Relaxed structures: Fm-3m ScSe(100) on Pnma TaVO5(100)

8 cells of ScSe(100) on 3 of TaVO5(100), with [001] along [010]; the film is strained by +1.6% and −4.4% in the plane and +0.6% along its normal. The learned potential PET-MAD placed the film on the substrate, for up to three pairs of terminations. DFT then relaxed up to 6 Å on each side of the interface, with the rest of the substrate held and the rest of the film rigid, and the same atoms of each slab alone.

The interface (120 O, 40 Sc, 40 Se, 24 Ta and 24 V atoms), relaxed in r2SCAN+rVV10:
248
Lattice="5.5396 0 0 0 20.8535 0 0 0 51.2" pbc="T T F"
O 4.163 6.663 6.827
O 4.163 13.614 6.827
O 4.163 20.565 6.827
V 4.144 0.295 8.286
V 4.144 7.246 8.286
V 4.144 14.197 8.286
O 0.03 1.33 8.512
O 2.696 1.305 8.484
O 0.03 8.281 8.512
O 2.696 8.257 8.484
O 0.03 15.232 8.512
O 2.696 15.208 8.484
O 4.145 5.915 9.455
O 4.145 12.866 9.455
O 4.145 19.817 9.455
Ta 1.382 2.151 9.592
Ta 1.382 9.102 9.592
Ta 1.382 16.053 9.592
O 0.051 3.513 10.014
O 2.739 3.493 9.996
O 2.739 10.444 9.996
O 0.051 10.465 10.014
O 0.051 17.416 10.014
O 2.739 17.395 9.996
Ta 4.153 4.487 10.749
Ta 4.153 11.439 10.749
Ta 4.153 18.39 10.749
O 1.392 1.106 11.094
O 1.392 8.057 11.094
O 1.392 15.008 11.094
O 2.74 5.681 11.744
O 2.74 12.632 11.744
O 2.74 19.584 11.744
O 5.529 5.71 11.754
O 5.529 12.662 11.754
O 5.529 19.613 11.754
V 1.376 6.563 12.062
V 1.376 13.514 12.062
V 1.376 20.466 12.062
O 4.152 3.55 12.532
O 4.152 10.501 12.532
O 4.152 17.452 12.532
O 1.385 0.178 13.656
O 1.385 7.129 13.656
O 1.385 14.08 13.656
V 4.155 3.281 14.241
V 4.155 10.232 14.241
V 4.155 17.183 14.241
O 0.007 2.395 14.629
O 2.763 2.395 14.629
O 0.007 9.347 14.629
O 2.763 9.347 14.629
O 0.007 16.298 14.629
O 2.763 16.298 14.629
O 4.155 4.744 15.126
O 4.155 11.695 15.126
O 4.155 18.647 15.126
Ta 1.385 1.099 15.385
Ta 1.385 8.05 15.385
Ta 1.385 15.001 15.385
O 0 0 16.078
O 2.77 0 16.078
O 0 6.951 16.078
O 2.77 6.951 16.078
O 0 13.902 16.078
O 2.77 13.902 16.078
Ta 4.155 5.852 16.772
Ta 4.155 12.803 16.772
Ta 4.155 19.755 16.772
O 1.385 2.207 17.032
O 1.385 9.158 17.032
O 1.385 16.109 17.032
O 2.777 4.556 17.528
O 5.533 4.556 17.528
O 2.777 11.507 17.528
O 5.533 11.507 17.528
O 2.777 18.458 17.528
O 5.533 18.458 17.528
V 1.385 3.67 17.916
V 1.385 10.622 17.916
V 1.385 17.573 17.916
O 4.155 6.773 18.501
O 4.155 13.724 18.501
O 4.155 20.676 18.501
O 1.385 3.298 19.599
O 1.385 10.249 19.599
O 1.385 17.2 19.599
V 4.155 0.195 20.184
V 4.155 7.146 20.184
V 4.155 14.097 20.184
O 0.007 1.08 20.573
O 2.763 1.08 20.573
O 0.007 8.031 20.573
O 2.763 8.031 20.573
O 0.007 14.982 20.573
O 2.763 14.982 20.573
O 4.155 5.682 21.069
O 4.155 12.634 21.069
O 4.155 19.585 21.069
Ta 1.385 2.377 21.328
Ta 1.385 9.328 21.328
Ta 1.385 16.279 21.328
O 0 3.476 22.022
O 2.77 3.476 22.022
O 0 10.427 22.022
O 2.77 10.427 22.022
O 0 17.378 22.022
O 2.77 17.378 22.022
Ta 4.155 4.574 22.715
Ta 4.155 11.526 22.715
Ta 4.155 18.477 22.715
O 1.385 1.269 22.975
O 1.385 8.22 22.975
O 1.385 15.171 22.975
O 2.777 5.871 23.471
O 5.533 5.871 23.471
O 2.777 12.822 23.471
O 5.533 12.822 23.471
O 2.777 19.773 23.471
O 5.533 19.773 23.471
V 1.385 6.756 23.859
V 1.385 13.707 23.859
V 1.385 20.659 23.859
O 4.155 3.654 24.444
O 4.155 10.605 24.444
O 4.155 17.556 24.444
O 1.437 0.211 25.581
O 1.309 7.052 25.597
O 1.426 14.009 25.595
V 4.259 3.286 26.089
V 4.196 10.115 26.056
V 4.15 17.064 26.07
O 0.179 9.455 26.332
O 2.97 9.015 26.356
O 5.487 16.096 26.366
O 2.886 2.408 26.493
O 0.12 2.462 26.58
O 2.739 16.258 26.57
O 4.067 4.944 26.768
O 4.48 18.62 26.916
O 3.927 11.559 27.098
Ta 1.373 8.096 27.225
Ta 1.547 1.148 27.3
Ta 1.321 14.958 27.296
O 3.022 0.155 28.043
O 0.201 0.063 28.122
O 5.367 7.341 28.098
O 5.406 13.914 28.064
O 2.632 6.999 28.158
O 2.663 13.912 28.209
Ta 4.163 5.865 28.343
Ta 4.338 19.652 28.418
O 1.564 9.621 28.537
Ta 4.058 12.655 28.555
O 1.2 16.333 28.759
O 1.592 2.448 28.877
O 0.266 4.895 28.916
O 2.764 18.643 29.073
O 5.499 11.714 29.546
V 1.514 3.979 29.64
O 3.097 4.803 29.603
V 1.46 17.736 29.705
V 1.368 10.737 29.794
O 5.503 18.732 29.751
O 2.815 11.755 29.897
O 1.027 9.791 31.184
O 2.131 17.254 31.212
O 0.981 3.862 31.252
Sc 0.612 9.464 33.048
Sc 2.775 17.23 33.043
Sc 0.585 4.131 33.133
Se 3.048 14.597 33.114
Se 3.031 19.866 33.113
Se 0.374 1.512 33.177
Se 3.35 4.195 33.189
Se 0.52 6.8 33.153
Se 3.367 9.392 33.166
Se 0.391 12.084 33.193
Se 0.037 17.222 33.256
Sc 3.158 1.604 33.527
Sc 3.278 6.792 33.499
Sc 3.179 11.996 33.464
Sc 0.279 14.654 33.529
Sc 0.253 19.795 33.515
Sc 0.381 1.575 35.944
Sc 3.242 4.189 35.939
Sc 3.253 9.414 35.929
Sc 3.101 14.616 35.92
Sc 3.088 19.843 35.92
Se 0.461 4.193 35.989
Sc 0.455 6.804 35.953
Se 0.47 9.415 35.962
Sc 0.38 12.03 35.954
Sc 0.224 17.228 35.971
Se 3.014 17.23 35.974
Se 3.153 1.589 36.107
Se 3.222 6.803 36.086
Se 3.154 12.015 36.076
Se 0.333 14.628 36.106
Se 0.323 19.83 36.1
Se 0.383 1.593 38.752
Sc 3.153 1.593 38.752
Sc 0.383 4.199 38.752
Se 3.153 4.199 38.752
Se 0.383 6.806 38.752
Sc 3.153 6.806 38.752
Sc 0.383 9.413 38.752
Se 3.153 9.413 38.752
Se 0.383 12.02 38.752
Sc 3.153 12.02 38.752
Sc 0.383 14.626 38.752
Se 3.153 14.626 38.752
Se 0.383 17.233 38.752
Sc 3.153 17.233 38.752
Sc 0.383 19.84 38.752
Se 3.153 19.84 38.752
Se 3.148 1.583 41.402
Se 0.378 4.19 41.402
Se 3.148 6.797 41.402
Se 0.378 9.403 41.402
Se 3.148 12.01 41.402
Se 0.378 14.617 41.402
Se 3.148 17.223 41.402
Se 0.378 19.83 41.402
Sc 0.379 1.583 41.59
Sc 3.148 4.189 41.59
Sc 0.379 6.796 41.59
Sc 3.148 9.403 41.59
Sc 0.379 12.009 41.59
Sc 3.148 14.616 41.59
Sc 0.379 17.223 41.59
Sc 3.148 19.829 41.59
Sc 3.147 1.589 43.974
Sc 0.377 4.196 43.974
Sc 3.147 6.803 43.974
Sc 0.377 9.409 43.974
Sc 3.147 12.016 43.974
Sc 0.377 14.623 43.974
Sc 3.147 17.229 43.974
Sc 0.377 19.836 43.974
Se 0.377 1.588 44.386
Se 3.147 4.194 44.386
Se 0.377 6.801 44.386
Se 3.147 9.408 44.386
Se 0.377 12.014 44.386
Se 3.147 14.621 44.386
Se 0.377 17.228 44.386
Se 3.147 19.834 44.386

The strained slab of Fm-3m ScSe(100) alone (40 Sc and 40 Se atoms), relaxed in r2SCAN+rVV10:
80
Lattice="5.5396 0 0 0 20.8535 0 0 0 25.6" pbc="T T F"
Se 0.371 1.6 6.979
Se 3.144 4.207 6.979
Se 0.371 6.813 6.979
Se 3.144 9.42 6.979
Se 0.372 12.027 6.979
Se 3.144 14.633 6.979
Se 0.372 17.24 6.979
Se 3.144 19.847 6.979
Sc 3.14 1.6 7.542
Sc 0.375 4.207 7.542
Sc 3.139 6.813 7.542
Sc 0.375 9.42 7.542
Sc 3.14 12.027 7.542
Sc 0.375 14.633 7.542
Sc 3.141 17.24 7.542
Sc 0.375 19.847 7.542
Sc 0.379 1.6 9.758
Sc 3.14 4.207 9.758
Sc 0.38 6.814 9.758
Sc 3.141 9.42 9.758
Sc 0.378 12.027 9.758
Sc 3.142 14.634 9.758
Sc 0.378 17.24 9.758
Sc 3.142 19.847 9.758
Se 3.148 1.601 10.155
Se 0.372 4.207 10.155
Se 3.148 6.814 10.155
Se 0.372 9.421 10.155
Se 3.148 12.027 10.155
Se 0.373 14.634 10.155
Se 3.147 17.241 10.155
Se 0.373 19.847 10.155
Se 0.378 1.606 12.808
Sc 3.147 1.606 12.808
Sc 0.378 4.213 12.808
Se 3.147 4.213 12.808
Se 0.378 6.82 12.808
Sc 3.147 6.82 12.808
Sc 0.378 9.426 12.808
Se 3.147 9.426 12.808
Se 0.378 12.033 12.808
Sc 3.147 12.033 12.808
Sc 0.378 14.64 12.808
Se 3.147 14.64 12.808
Se 0.378 17.246 12.808
Sc 3.147 17.246 12.808
Sc 0.378 19.853 12.808
Se 3.147 19.853 12.808
Se 3.142 1.597 15.458
Se 0.372 4.203 15.458
Se 3.142 6.81 15.458
Se 0.372 9.417 15.458
Se 3.142 12.023 15.458
Se 0.372 14.63 15.458
Se 3.142 17.237 15.458
Se 0.372 19.843 15.458
Sc 0.373 1.596 15.646
Sc 3.143 4.203 15.646
Sc 0.373 6.809 15.646
Sc 3.143 9.416 15.646
Sc 0.373 12.023 15.646
Sc 3.143 14.629 15.646
Sc 0.373 17.236 15.646
Sc 3.143 19.843 15.646
Sc 3.141 1.602 18.03
Sc 0.371 4.209 18.03
Sc 3.141 6.816 18.03
Sc 0.371 9.422 18.03
Sc 3.141 12.029 18.03
Sc 0.371 14.636 18.03
Sc 3.141 17.243 18.03
Sc 0.371 19.849 18.03
Se 0.371 1.601 18.442
Se 3.141 4.208 18.442
Se 0.371 6.814 18.442
Se 3.141 9.421 18.442
Se 0.371 12.028 18.442
Se 3.141 14.634 18.442
Se 0.371 17.241 18.442
Se 3.141 19.848 18.442
